Relaxed structures from a DFT study of these cases:
- a 2-atom Cu cluster on Si(100)-(2×1), with one NH2 and one H on each dimer, and every NH2 on the same side of the row
- a single Cu adatom on Si(100)-(2×1), with one NH2 and one H on each dimer, and every NH2 on the same side of the row
- a 3-atom Cu cluster on Si(100)-(2×1), with one NH2 and one H on each dimer, and every NH2 on the same side of the row
- a 4-atom Cu cluster on Si(100)-(2×1), with one NH2 and one H on each dimer, and every NH2 on the same side of the row
- a 5-atom Cu cluster on Si(100)-(2×1), with one NH2 and one H on each dimer, and every NH2 on the same side of the row
- a 6-atom Cu cluster on Si(100)-(2×1), with one NH2 and one H on each dimer, and every NH2 on the same side of the row

They can include metastable forms and reference structures, such as a clean host or a free molecule. Learned potentials proposed many of the starting structures, and made any amorphous part.

A slab (Cu3H28N4Si56), relaxed in PBEsol with the first 32 atoms held:
91
Lattice="10.8715 0 0 0 10.8715 0 0 0 29.7" pbc="T T F"
H 0.806 0.806 2.006
H 6.239 0.804 2
H 1.912 1.912 2.006
H 7.35 1.914 2
H 3.524 3.524 2.006
H 8.957 3.522 2
H 4.63 4.63 2.006
H 10.068 4.632 2
H 0.804 6.239 2
H 6.242 6.242 2.006
H 7.348 7.348 2.006
H 1.914 7.35 2
H 3.522 8.957 2
H 8.959 8.959 2.006
H 4.632 10.068 2
H 10.066 10.066 2.006
Si 0 0 2.928
Si 5.436 0 2.928
Si 2.718 2.718 2.928
Si 8.154 2.718 2.928
Si 0 5.436 2.928
Si 5.436 5.436 2.928
Si 2.718 8.154 2.928
Si 8.154 8.154 2.928
Si 4.077 1.359 4.287
Si 9.513 1.359 4.287
Si 1.359 4.077 4.287
Si 6.795 4.077 4.287
Si 4.077 6.795 4.287
Si 9.513 6.795 4.287
Si 1.359 9.513 4.287
Si 6.795 9.513 4.287
Si 8.129 0.035 5.634
Si 5.441 2.703 5.641
Si 10.861 2.721 5.639
Si 2.716 5.447 5.639
Si 8.184 5.42 5.629
Si 0.017 8.124 5.628
Si 5.402 8.179 5.634
Si 2.734 10.868 5.642
Si 6.795 6.798 6.893
Si 9.514 9.516 6.893
Si 1.38 1.378 6.956
Si 4.061 4.059 6.956
Si 9.531 4.077 7.042
Si 1.361 6.779 7.041
Si 6.786 1.376 7.062
Si 4.064 9.525 7.062
Si 5.498 5.403 8.196
Si 8.094 8.218 8.185
Si 0.036 10.813 8.197
Si 2.65 2.79 8.311
Si 5.415 0.026 8.441
Si 8.166 2.739 8.429
Si 0.036 5.403 8.431
Si 2.7 8.144 8.428
Si 9.435 6.877 9.537
Si 9.589 1.258 9.588
Si 4.183 6.725 9.586
Si 3.991 1.451 9.689
Si 6.77 4.149 9.742
Si 1.294 9.543 9.742
Si 6.832 9.485 9.707
Si 1.369 4.075 9.914
Si 7.628 6.047 10.829
Si 10.268 8.682 10.828
Si 2.236 0.482 10.891
Si 0.476 2.095 10.867
Si 4.959 3.206 10.891
Si 3.349 4.969 10.869
Si 5.883 7.675 10.86
Si 8.643 10.428 10.864
Cu 9.851 6.46 11.815
Cu 10.473 4.211 12.094
Cu 1.232 5.843 12.094
H 2.593 0.132 12.321
H 5.312 2.85 12.32
H 8.231 5.868 12.303
H 10.446 8.08 12.303
N 8.386 0.175 12.516
N 10.611 2.322 12.518
N 3.123 5.711 12.518
N 5.257 7.95 12.505
H 7.516 0.707 12.622
H 3.755 6.53 12.648
H 4.7 8.807 12.588
H 9.792 1.69 12.651
H 5.972 7.971 13.236
H 0.377 2.197 13.31
H 3.25 5.076 13.312
H 8.41 10.335 13.25

A slab (Cu3H28N4Si56), relaxed in rev-vdW-DF2 with the first 32 atoms held:
91
Lattice="10.8715 0 0 0 10.8715 0 0 0 29.7" pbc="T T F"
H 0.806 0.806 2.006
H 6.239 0.804 2
H 1.912 1.912 2.006
H 7.35 1.914 2
H 3.524 3.524 2.006
H 8.957 3.522 2
H 4.63 4.63 2.006
H 10.068 4.632 2
H 0.804 6.239 2
H 6.242 6.242 2.006
H 7.348 7.348 2.006
H 1.914 7.35 2
H 3.522 8.957 2
H 8.959 8.959 2.006
H 4.632 10.068 2
H 10.066 10.066 2.006
Si 0 0 2.928
Si 5.436 0 2.928
Si 2.718 2.718 2.928
Si 8.154 2.718 2.928
Si 0 5.436 2.928
Si 5.436 5.436 2.928
Si 2.718 8.154 2.928
Si 8.154 8.154 2.928
Si 4.077 1.359 4.287
Si 9.513 1.359 4.287
Si 1.359 4.077 4.287
Si 6.795 4.077 4.287
Si 4.077 6.795 4.287
Si 9.513 6.795 4.287
Si 1.359 9.513 4.287
Si 6.795 9.513 4.287
Si 8.133 0.026 5.649
Si 8.182 5.42 5.645
Si 0.015 8.124 5.647
Si 5.409 8.173 5.649
Si 5.444 2.701 5.652
Si 10.859 2.729 5.653
Si 2.707 5.448 5.654
Si 2.734 10.861 5.651
Si 6.796 6.793 6.93
Si 9.51 9.508 6.931
Si 1.371 1.367 6.964
Si 4.065 4.062 6.968
Si 6.791 1.371 7.083
Si 9.532 4.086 7.077
Si 1.35 6.774 7.079
Si 4.061 9.513 7.082
Si 5.476 5.409 8.235
Si 8.108 8.194 8.243
Si 0.025 10.827 8.233
Si 2.674 2.754 8.313
Si 5.418 0.011 8.464
Si 8.169 2.737 8.462
Si 0.022 5.411 8.507
Si 2.695 8.136 8.468
Si 9.589 1.27 9.653
Si 4.001 1.427 9.729
Si 4.162 6.715 9.662
Si 9.428 6.878 9.669
Si 6.824 9.473 9.747
Si 6.758 4.141 9.768
Si 1.288 9.55 9.774
Si 1.406 4.024 9.905
Si 2.247 0.466 10.948
Si 0.488 2.1 10.939
Si 4.971 3.179 10.939
Si 3.334 4.931 10.932
Si 7.588 6.021 10.914
Si 5.866 7.679 10.928
Si 10.275 8.722 10.918
Si 8.61 10.444 10.919
Cu 9.858 6.443 11.981
H 2.621 0.093 12.367
H 5.339 2.808 12.36
H 8.086 5.791 12.382
H 10.505 8.224 12.385
Cu 10.425 4.218 12.469
Cu 1.209 5.868 12.468
N 8.314 0.201 12.567
H 7.468 0.775 12.641
N 10.658 2.291 12.623
N 3.134 5.599 12.625
N 5.259 7.941 12.588
H 9.829 1.676 12.748
H 4.635 8.748 12.685
H 3.773 6.404 12.784
H 5.978 8.009 13.312
H 8.275 10.365 13.304
H 0.443 2.083 13.383
H 3.308 4.913 13.367

A slab (Cu3H28N4Si56), relaxed in PBEsol with the first 32 atoms held:
91
Lattice="10.8715 0 0 0 10.8715 0 0 0 29.7" pbc="T T F"
H 0.806 0.806 2.006
H 6.239 0.804 2
H 1.912 1.912 2.006
H 7.35 1.914 2
H 3.524 3.524 2.006
H 8.957 3.522 2
H 4.63 4.63 2.006
H 10.068 4.632 2
H 0.804 6.239 2
H 6.242 6.242 2.006
H 7.348 7.348 2.006
H 1.914 7.35 2
H 3.522 8.957 2
H 8.959 8.959 2.006
H 4.632 10.068 2
H 10.066 10.066 2.006
Si 0 0 2.928
Si 5.436 0 2.928
Si 2.718 2.718 2.928
Si 8.154 2.718 2.928
Si 0 5.436 2.928
Si 5.436 5.436 2.928
Si 2.718 8.154 2.928
Si 8.154 8.154 2.928
Si 4.077 1.359 4.287
Si 9.513 1.359 4.287
Si 1.359 4.077 4.287
Si 6.795 4.077 4.287
Si 4.077 6.795 4.287
Si 9.513 6.795 4.287
Si 1.359 9.513 4.287
Si 6.795 9.513 4.287
Si 8.133 0.026 5.643
Si 5.459 2.704 5.644
Si 10.857 2.723 5.625
Si 8.163 5.414 5.624
Si 2.706 5.455 5.635
Si 0.019 8.15 5.635
Si 5.415 8.174 5.638
Si 2.732 10.849 5.643
Si 1.349 1.355 6.933
Si 4.082 4.085 6.931
Si 6.788 6.785 6.916
Si 9.523 9.53 6.93
Si 9.498 4.053 7.016
Si 1.388 6.83 7.043
Si 6.807 1.375 7.078
Si 4.08 9.514 7.065
Si 2.728 2.708 8.212
Si 5.436 5.443 8.247
Si 8.16 8.148 8.195
Si 10.861 0.011 8.269
Si 0.008 5.415 8.322
Si 5.442 0.005 8.435
Si 8.182 2.733 8.485
Si 2.743 8.148 8.466
Si 4.03 1.434 9.688
Si 1.473 4.039 9.696
Si 6.745 4.162 9.721
Si 4.18 6.753 9.742
Si 9.473 6.876 9.685
Si 6.881 9.447 9.651
Si 1.326 9.591 9.702
Si 9.576 1.3 9.785
Cu 10.195 4.755 10.494
Si 10.355 8.749 10.837
Si 2.243 0.517 10.875
Si 0.554 2.224 10.923
Si 4.963 3.207 10.892
Si 3.303 4.911 10.886
Si 7.653 5.963 10.918
Si 5.986 7.698 10.914
Si 8.592 10.38 10.939
Cu 10.644 6.642 11.836
Cu 0.944 4.58 12.215
H 2.591 0.173 12.312
H 5.301 2.837 12.319
H 10.75 8.224 12.335
H 7.936 5.657 12.373
N 7.939 10.718 12.515
N 2.815 5.217 12.618
N 5.764 8.26 12.574
N 0.393 2.634 12.684
H 5.016 8.943 12.717
H 2.818 6.204 12.89
H 7.315 9.976 12.863
H 10.306 2.67 13.038
H 8.565 0.17 13.252
H 0.958 2.044 13.302
H 3.369 4.687 13.297
H 5.706 7.539 13.294

A slab (Cu3H28N4Si56), relaxed in rev-vdW-DF2 with the first 32 atoms held:
91
Lattice="10.8715 0 0 0 10.8715 0 0 0 29.7" pbc="T T F"
H 0.806 0.806 2.006
H 6.239 0.804 2
H 1.912 1.912 2.006
H 7.35 1.914 2
H 3.524 3.524 2.006
H 8.957 3.522 2
H 4.63 4.63 2.006
H 10.068 4.632 2
H 0.804 6.239 2
H 6.242 6.242 2.006
H 7.348 7.348 2.006
H 1.914 7.35 2
H 3.522 8.957 2
H 8.959 8.959 2.006
H 4.632 10.068 2
H 10.066 10.066 2.006
Si 0 0 2.928
Si 5.436 0 2.928
Si 2.718 2.718 2.928
Si 8.154 2.718 2.928
Si 0 5.436 2.928
Si 5.436 5.436 2.928
Si 2.718 8.154 2.928
Si 8.154 8.154 2.928
Si 4.077 1.359 4.287
Si 9.513 1.359 4.287
Si 1.359 4.077 4.287
Si 6.795 4.077 4.287
Si 4.077 6.795 4.287
Si 9.513 6.795 4.287
Si 1.359 9.513 4.287
Si 6.795 9.513 4.287
Si 10.856 2.729 5.64
Si 8.167 5.415 5.64
Si 2.703 5.454 5.649
Si 8.136 0.023 5.655
Si 5.458 2.702 5.655
Si 0.017 8.145 5.65
Si 5.418 8.171 5.652
Si 2.733 10.85 5.655
Si 6.793 6.786 6.946
Si 1.352 1.358 6.953
Si 4.079 4.081 6.952
Si 9.52 9.525 6.956
Si 6.81 1.375 7.098
Si 9.508 4.066 7.053
Si 1.374 6.813 7.076
Si 4.077 9.509 7.087
Si 8.162 8.148 8.248
Si 10.864 0.011 8.293
Si 2.726 2.711 8.254
Si 5.432 5.44 8.275
Si 0.002 5.414 8.417
Si 5.443 0.003 8.461
Si 8.188 2.743 8.515
Si 2.729 8.139 8.494
Si 4.037 1.427 9.728
Si 6.867 9.451 9.706
Si 1.318 9.584 9.743
Si 9.583 1.307 9.817
Si 1.475 4.017 9.783
Si 6.746 4.165 9.761
Si 4.162 6.742 9.778
Si 9.46 6.888 9.784
Cu 10.205 4.783 10.652
Si 2.273 0.481 10.94
Si 10.346 8.776 10.919
Si 0.567 2.184 10.999
Si 4.988 3.183 10.953
Si 3.318 4.894 10.955
Si 7.616 5.971 10.996
Si 5.941 7.71 10.973
Si 8.574 10.416 10.988
Cu 10.695 6.682 12.012
H 2.641 0.112 12.364
H 5.346 2.799 12.369
Cu 0.934 4.588 12.419
H 7.873 5.646 12.447
H 10.751 8.316 12.423
N 5.676 8.268 12.634
N 7.923 10.829 12.556
N 2.877 5.205 12.705
N 0.369 2.576 12.767
H 4.946 8.973 12.763
H 2.885 6.191 12.979
H 7.307 10.116 12.961
H 10.276 2.621 13.102
H 8.548 0.332 13.268
H 0.905 1.965 13.389
H 3.46 4.684 13.366
H 5.577 7.548 13.35

A slab (Cu4H28N4Si56), relaxed in r2SCAN+rVV10 with the first 32 atoms held:
92
Lattice="10.8715 0 0 0 10.8715 0 0 0 29.7" pbc="T T F"
H 0.806 0.806 2.006
H 6.239 0.804 2
H 1.912 1.912 2.006
H 7.35 1.914 2
H 3.524 3.524 2.006
H 8.957 3.522 2
H 4.63 4.63 2.006
H 10.068 4.632 2
H 0.804 6.239 2
H 6.242 6.242 2.006
H 7.348 7.348 2.006
H 1.914 7.35 2
H 3.522 8.957 2
H 8.959 8.959 2.006
H 4.632 10.068 2
H 10.066 10.066 2.006
Si 0 0 2.928
Si 5.436 0 2.928
Si 2.718 2.718 2.928
Si 8.154 2.718 2.928
Si 0 5.436 2.928
Si 5.436 5.436 2.928
Si 2.718 8.154 2.928
Si 8.154 8.154 2.928
Si 4.077 1.359 4.287
Si 9.513 1.359 4.287
Si 1.359 4.077 4.287
Si 6.795 4.077 4.287
Si 4.077 6.795 4.287
Si 9.513 6.795 4.287
Si 1.359 9.513 4.287
Si 6.795 9.513 4.287
Si 2.729 0 5.644
Si 8.138 0.007 5.643
Si 5.442 2.704 5.638
Si 8.176 5.417 5.633
Si 0.019 8.13 5.64
Si 5.417 8.184 5.634
Si 0.002 2.726 5.653
Si 2.698 5.442 5.658
Si 6.808 6.811 6.904
Si 9.523 9.504 6.934
Si 1.4 1.386 6.977
Si 6.778 1.35 7.034
Si 4.036 4.025 6.956
Si 9.508 4.065 7.047
Si 4.095 9.553 7.046
Si 1.346 6.791 7.075
Si 0 0.012 8.243
Si 5.413 5.452 8.171
Si 8.164 8.142 8.265
Si 2.828 2.611 8.4
Si 8.137 2.694 8.415
Si 2.718 8.205 8.409
Si 5.453 0.017 8.485
Si 10.865 5.395 8.466
Si 6.694 4.138 9.633
Si 4.123 6.759 9.616
Si 9.535 1.294 9.731
Si 1.436 3.996 9.727
Si 9.456 6.823 9.736
Si 1.328 9.61 9.699
Si 6.9 9.491 9.77
Si 4.25 1.287 10.145
Si 0.483 2.2 10.925
Si 3.162 5.067 10.923
Si 7.595 5.934 10.908
Si 5.884 7.679 10.863
Si 10.453 8.61 10.898
Si 2.196 0.49 11.033
Si 4.885 3.413 11.024
Si 8.736 10.297 10.989
Cu 6.441 1.447 11.426
Cu 5.164 10.336 11.54
Cu 7.383 3.657 11.818
Cu 8.783 1.77 12.118
H 7.896 5.309 12.328
H 10.845 8.238 12.304
N 5.165 8.398 12.355
H 2.297 0.06 12.473
H 5.317 3.493 12.495
N 2.862 5.691 12.543
N 10.721 2.504 12.591
H 2.026 6.257 12.638
H 4.332 7.9 12.666
H 10.63 3.482 12.84
N 8.59 10.603 12.75
H 7.653 10.589 13.138
H 5.79 8.469 13.151
H 0.361 2.036 13.33
H 2.882 5.014 13.295
H 9.244 10.105 13.342

A slab (Cu4H28N4Si56), relaxed in r2SCAN+rVV10 with the first 32 atoms held:
92
Lattice="10.8715 0 0 0 10.8715 0 0 0 29.7" pbc="T T F"
H 0.806 0.806 2.006
H 6.239 0.804 2
H 1.912 1.912 2.006
H 7.35 1.914 2
H 3.524 3.524 2.006
H 8.957 3.522 2
H 4.63 4.63 2.006
H 10.068 4.632 2
H 0.804 6.239 2
H 6.242 6.242 2.006
H 7.348 7.348 2.006
H 1.914 7.35 2
H 3.522 8.957 2
H 8.959 8.959 2.006
H 4.632 10.068 2
H 10.066 10.066 2.006
Si 0 0 2.928
Si 5.436 0 2.928
Si 2.718 2.718 2.928
Si 8.154 2.718 2.928
Si 0 5.436 2.928
Si 5.436 5.436 2.928
Si 2.718 8.154 2.928
Si 8.154 8.154 2.928
Si 4.077 1.359 4.287
Si 9.513 1.359 4.287
Si 1.359 4.077 4.287
Si 6.795 4.077 4.287
Si 4.077 6.795 4.287
Si 9.513 6.795 4.287
Si 1.359 9.513 4.287
Si 6.795 9.513 4.287
Si 8.125 0.019 5.635
Si 5.439 2.706 5.643
Si 8.178 5.415 5.64
Si 0.018 8.136 5.635
Si 5.428 8.168 5.642
Si 2.729 10.865 5.64
Si 10.865 2.738 5.659
Si 2.709 5.436 5.653
Si 6.802 6.782 6.932
Si 9.499 9.506 6.913
Si 6.761 1.343 7.046
Si 1.405 1.395 6.959
Si 4.053 4.038 6.971
Si 1.37 6.804 7.047
Si 4.084 9.527 7.033
Si 9.516 4.088 7.076
Si 10.851 0.029 8.195
Si 5.423 5.435 8.245
Si 8.168 8.136 8.259
Si 2.825 2.611 8.387
Si 8.11 2.715 8.418
Si 2.74 8.171 8.422
Si 0.037 5.448 8.462
Si 5.422 10.852 8.475
Si 9.557 1.329 9.654
Si 1.448 4.008 9.71
Si 6.697 4.104 9.697
Si 4.136 6.767 9.737
Si 9.476 6.847 9.74
Si 1.296 9.611 9.652
Si 6.813 9.395 9.755
Si 4.134 1.179 10.12
Si 0.409 2.305 10.941
Si 3.24 4.935 10.928
Si 7.688 5.851 10.903
Si 10.354 8.712 10.915
Si 8.609 10.424 10.86
Si 2.024 0.553 11.031
Si 4.947 3.22 11.023
Si 6.002 7.571 10.993
Cu 3.924 9.812 11.395
Cu 5.914 0.203 11.495
Cu 1.737 8.852 11.819
Cu 3.644 7.474 12.113
N 7.84 0.245 12.346
H 8.064 5.46 12.308
H 0.1 8.4 12.342
H 1.976 0.156 12.506
H 5.378 3.114 12.463
N 0.044 2.782 12.583
N 2.933 5.543 12.6
H 8.241 1.124 12.658
H 10.201 3.478 12.74
N 5.689 7.714 12.752
H 1.952 5.57 12.856
H 5.671 8.651 13.139
H 7.776 10.5 13.149
H 0.017 2.072 13.3
H 3.421 5.023 13.32
H 6.2 7.073 13.347

A slab (Cu4H28N4Si56), relaxed in r2SCAN+rVV10 with the first 32 atoms held:
92
Lattice="10.8715 0 0 0 10.8715 0 0 0 29.7" pbc="T T F"
H 0.806 0.806 2.006
H 6.239 0.804 2
H 1.912 1.912 2.006
H 7.35 1.914 2
H 3.524 3.524 2.006
H 8.957 3.522 2
H 4.63 4.63 2.006
H 10.068 4.632 2
H 0.804 6.239 2
H 6.242 6.242 2.006
H 7.348 7.348 2.006
H 1.914 7.35 2
H 3.522 8.957 2
H 8.959 8.959 2.006
H 4.632 10.068 2
H 10.066 10.066 2.006
Si 0 0 2.928
Si 5.436 0 2.928
Si 2.718 2.718 2.928
Si 8.154 2.718 2.928
Si 0 5.436 2.928
Si 5.436 5.436 2.928
Si 2.718 8.154 2.928
Si 8.154 8.154 2.928
Si 4.077 1.359 4.287
Si 9.513 1.359 4.287
Si 1.359 4.077 4.287
Si 6.795 4.077 4.287
Si 4.077 6.795 4.287
Si 9.513 6.795 4.287
Si 1.359 9.513 4.287
Si 6.795 9.513 4.287
Si 8.129 0.021 5.641
Si 5.457 2.697 5.64
Si 8.172 5.416 5.648
Si 2.702 5.452 5.638
Si 0.018 8.143 5.642
Si 5.419 8.173 5.638
Si 2.734 10.852 5.645
Si 10.858 2.735 5.651
Si 1.365 1.357 6.943
Si 4.081 4.074 6.922
Si 6.796 6.805 6.928
Si 9.502 9.517 6.926
Si 1.377 6.81 7.05
Si 6.778 1.345 7.069
Si 9.516 4.076 7.075
Si 4.076 9.507 7.056
Si 5.427 5.446 8.239
Si 2.755 2.699 8.26
Si 8.15 8.164 8.261
Si 10.862 10.869 8.254
Si 0.027 5.454 8.437
Si 8.148 2.697 8.456
Si 2.745 8.143 8.466
Si 5.428 10.842 8.467
Si 9.578 1.307 9.743
Si 1.452 4.035 9.68
Si 6.76 4.162 9.671
Si 9.487 6.869 9.694
Si 4.023 1.363 9.78
Si 4.179 6.733 9.826
Si 6.838 9.451 9.77
Si 1.31 9.583 9.766
Si 2.104 0.576 10.936
Si 0.452 2.341 10.946
Si 4.946 3.293 10.867
Si 7.74 5.901 10.907
Si 10.386 8.643 10.947
Si 8.681 10.345 10.936
Si 3.194 4.925 11.004
Si 6.037 7.588 10.996
Cu 2.867 8.279 10.996
Cu 5.255 1.216 11.858
Cu 3.888 10.184 11.921
H 5.404 2.84 12.327
H 8.11 5.492 12.3
Cu 6.247 9.982 12.278
H 2.46 0.224 12.415
H 10.696 8.282 12.37
N 0.017 2.957 12.507
N 2.7 5.107 12.675
N 5.897 7.952 12.748
N 8.221 10.609 12.658
H 0.7 3.591 12.91
H 2.218 5.976 12.883
H 8.156 0.704 12.952
H 4.942 7.928 13.097
H 10.555 2.315 13.211
H 6.51 7.405 13.343
H 8.778 10.099 13.333
H 3.428 4.973 13.365

A slab (Cu4H28N4Si56), relaxed in r2SCAN+rVV10 with the first 32 atoms held:
92
Lattice="10.8715 0 0 0 10.8715 0 0 0 29.7" pbc="T T F"
H 0.806 0.806 2.006
H 6.239 0.804 2
H 1.912 1.912 2.006
H 7.35 1.914 2
H 3.524 3.524 2.006
H 8.957 3.522 2
H 4.63 4.63 2.006
H 10.068 4.632 2
H 0.804 6.239 2
H 6.242 6.242 2.006
H 7.348 7.348 2.006
H 1.914 7.35 2
H 3.522 8.957 2
H 8.959 8.959 2.006
H 4.632 10.068 2
H 10.066 10.066 2.006
Si 0 0 2.928
Si 5.436 0 2.928
Si 2.718 2.718 2.928
Si 8.154 2.718 2.928
Si 0 5.436 2.928
Si 5.436 5.436 2.928
Si 2.718 8.154 2.928
Si 8.154 8.154 2.928
Si 4.077 1.359 4.287
Si 9.513 1.359 4.287
Si 1.359 4.077 4.287
Si 6.795 4.077 4.287
Si 4.077 6.795 4.287
Si 9.513 6.795 4.287
Si 1.359 9.513 4.287
Si 6.795 9.513 4.287
Si 8.147 0.02 5.644
Si 5.45 2.714 5.639
Si 10.836 2.739 5.633
Si 8.154 5.425 5.647
Si 0.025 8.136 5.641
Si 2.737 10.847 5.632
Si 2.711 5.457 5.657
Si 5.43 8.146 5.654
Si 1.338 1.346 6.9
Si 9.524 9.506 6.937
Si 6.806 1.383 7.039
Si 4.129 4.12 6.958
Si 6.766 6.747 6.99
Si 4.086 9.508 7.046
Si 9.473 4.061 7.055
Si 1.363 6.807 7.079
Si 2.695 2.743 8.156
Si 8.139 8.161 8.241
Si 0.013 10.867 8.273
Si 5.457 0.012 8.4
Si 5.542 5.311 8.422
Si 10.821 5.439 8.417
Si 8.138 2.707 8.496
Si 2.761 8.154 8.475
Si 4.006 1.454 9.601
Si 1.401 4.028 9.616
Si 4.16 6.716 9.745
Si 9.413 6.84 9.705
Si 6.862 9.498 9.724
Si 1.335 9.571 9.749
Si 9.547 1.26 9.775
Si 6.9 3.907 10.2
Si 2.239 0.565 10.905
Si 0.497 2.262 10.868
Si 3.089 4.985 10.933
Si 5.95 7.697 10.93
Si 10.413 8.582 10.909
Si 4.726 3.25 11.006
Si 8.727 10.292 10.993
Si 7.664 5.991 11.056
Cu 6.734 1.802 11.465
Cu 8.748 3.014 11.578
Cu 4.497 0.948 11.865
Cu 6.347 10.33 12.088
H 2.889 0.298 12.325
H 10.782 8.182 12.314
N 10.675 2.974 12.377
H 4.478 2.703 12.463
N 2.436 5.262 12.548
H 8.104 5.91 12.494
H 1.854 6.088 12.635
N 5.626 8.386 12.571
H 0.323 3.795 12.688
N 8.408 10.451 12.747
H 4.644 8.468 12.808
H 8.432 0.516 13.134
H 10.606 2.34 13.167
H 3.104 5.256 13.309
H 6.091 7.903 13.332
H 8.884 9.787 13.347

A slab (Cu4H28N4Si56), relaxed in r2SCAN+rVV10 with the first 32 atoms held:
92
Lattice="10.8715 0 0 0 10.8715 0 0 0 29.7" pbc="T T F"
H 0.806 0.806 2.006
H 6.239 0.804 2
H 1.912 1.912 2.006
H 7.35 1.914 2
H 3.524 3.524 2.006
H 8.957 3.522 2
H 4.63 4.63 2.006
H 10.068 4.632 2
H 0.804 6.239 2
H 6.242 6.242 2.006
H 7.348 7.348 2.006
H 1.914 7.35 2
H 3.522 8.957 2
H 8.959 8.959 2.006
H 4.632 10.068 2
H 10.066 10.066 2.006
Si 0 0 2.928
Si 5.436 0 2.928
Si 2.718 2.718 2.928
Si 8.154 2.718 2.928
Si 0 5.436 2.928
Si 5.436 5.436 2.928
Si 2.718 8.154 2.928
Si 8.154 8.154 2.928
Si 4.077 1.359 4.287
Si 9.513 1.359 4.287
Si 1.359 4.077 4.287
Si 6.795 4.077 4.287
Si 4.077 6.795 4.287
Si 9.513 6.795 4.287
Si 1.359 9.513 4.287
Si 6.795 9.513 4.287
Si 2.729 0.001 5.647
Si 8.134 0.007 5.644
Si 5.44 2.703 5.638
Si 8.178 5.417 5.631
Si 0.018 8.129 5.641
Si 5.414 8.189 5.633
Si 0.009 2.724 5.655
Si 2.696 5.442 5.657
Si 6.807 6.815 6.898
Si 9.518 9.5 6.936
Si 6.77 1.346 7.038
Si 1.405 1.386 6.991
Si 4.032 4.023 6.956
Si 9.515 4.067 7.044
Si 1.346 6.79 7.078
Si 4.093 9.552 7.054
Si 10.862 0.013 8.243
Si 5.409 5.457 8.154
Si 8.159 8.137 8.271
Si 2.842 2.611 8.421
Si 8.14 2.696 8.398
Si 2.714 8.205 8.416
Si 5.446 0.015 8.497
Si 10.87 5.393 8.473
Si 6.699 4.146 9.599
Si 4.125 6.753 9.613
Si 9.524 1.293 9.725
Si 1.436 3.992 9.742
Si 9.454 6.817 9.748
Si 1.313 9.611 9.705
Si 6.894 9.475 9.772
Si 4.245 1.256 10.198
Si 0.455 2.202 10.928
Si 3.166 5.065 10.928
Si 7.588 5.911 10.903
Si 5.89 7.656 10.866
Si 10.443 8.611 10.909
Si 4.906 3.432 11.009
Si 8.729 10.294 10.993
Si 2.162 0.489 11.054
Cu 6.339 1.43 11.462
Cu 5.135 10.281 11.571
Cu 7.21 3.66 11.867
Cu 8.691 1.792 12.074
H 7.857 5.252 12.323
H 10.842 8.242 12.314
N 5.173 8.352 12.37
H 2.242 0.05 12.493
H 5.454 3.687 12.464
N 2.875 5.721 12.539
N 10.638 2.516 12.57
H 2.05 6.308 12.61
H 4.351 7.834 12.681
N 8.552 10.605 12.745
H 10.545 3.495 12.816
H 7.609 10.586 13.119
H 5.802 8.425 13.164
H 0.25 2.047 13.329
H 2.857 5.052 13.298
H 9.207 10.13 13.355

A slab (Cu4H28N4Si56), relaxed in r2SCAN+rVV10 with the first 32 atoms held:
92
Lattice="10.8715 0 0 0 10.8715 0 0 0 29.7" pbc="T T F"
H 0.806 0.806 2.006
H 6.239 0.804 2
H 1.912 1.912 2.006
H 7.35 1.914 2
H 3.524 3.524 2.006
H 8.957 3.522 2
H 4.63 4.63 2.006
H 10.068 4.632 2
H 0.804 6.239 2
H 6.242 6.242 2.006
H 7.348 7.348 2.006
H 1.914 7.35 2
H 3.522 8.957 2
H 8.959 8.959 2.006
H 4.632 10.068 2
H 10.066 10.066 2.006
Si 0 0 2.928
Si 5.436 0 2.928
Si 2.718 2.718 2.928
Si 8.154 2.718 2.928
Si 0 5.436 2.928
Si 5.436 5.436 2.928
Si 2.718 8.154 2.928
Si 8.154 8.154 2.928
Si 4.077 1.359 4.287
Si 9.513 1.359 4.287
Si 1.359 4.077 4.287
Si 6.795 4.077 4.287
Si 4.077 6.795 4.287
Si 9.513 6.795 4.287
Si 1.359 9.513 4.287
Si 6.795 9.513 4.287
Si 8.13 0.022 5.637
Si 5.441 2.705 5.629
Si 10.855 2.735 5.631
Si 8.177 5.417 5.637
Si 0.021 8.125 5.648
Si 5.42 8.177 5.644
Si 2.746 10.855 5.644
Si 2.696 5.455 5.653
Si 1.368 1.372 6.927
Si 4.08 4.077 6.947
Si 6.806 6.8 6.933
Si 9.513 9.516 6.926
Si 6.786 1.377 7.043
Si 9.506 4.059 7.051
Si 1.342 6.773 7.095
Si 4.112 9.541 7.078
Si 0.022 10.867 8.24
Si 2.707 2.729 8.28
Si 5.456 5.437 8.264
Si 8.169 8.155 8.259
Si 2.747 8.154 8.429
Si 5.491 0.058 8.521
Si 8.141 2.708 8.461
Si 10.844 5.379 8.489
Si 4.161 6.763 9.712
Si 9.427 6.808 9.728
Si 1.348 9.571 9.695
Si 9.64 1.255 9.78
Si 4.023 1.445 9.759
Si 1.408 4.001 9.794
Si 6.71 4.168 9.834
Si 6.902 9.461 9.769
Cu 7.227 1.018 10.25
Cu 8.742 3.312 10.689
Si 4.783 3.322 10.949
Si 10.509 8.518 10.905
Si 2.283 0.45 10.97
Si 0.566 2.148 11
Si 3.145 5.069 11
Si 7.596 6.03 11.006
Si 5.888 7.75 11.004
Si 8.811 10.194 11.019
Cu 6.79 2.687 11.934
H 2.71 0.004 12.344
Cu 8.885 1.569 12.301
H 0.046 8.128 12.301
H 7.96 5.74 12.43
H 5.217 2.999 12.457
N 2.852 5.645 12.625
N 5.488 8.32 12.61
H 4.927 9.164 12.631
N 0.017 2.279 12.719
H 2.256 6.46 12.711
N 8.571 10.482 12.788
H 10.728 3.225 13.045
H 7.626 10.307 13.114
H 5.041 7.629 13.202
H 2.578 4.961 13.317
H 0.628 1.808 13.38
H 9.217 9.972 13.38
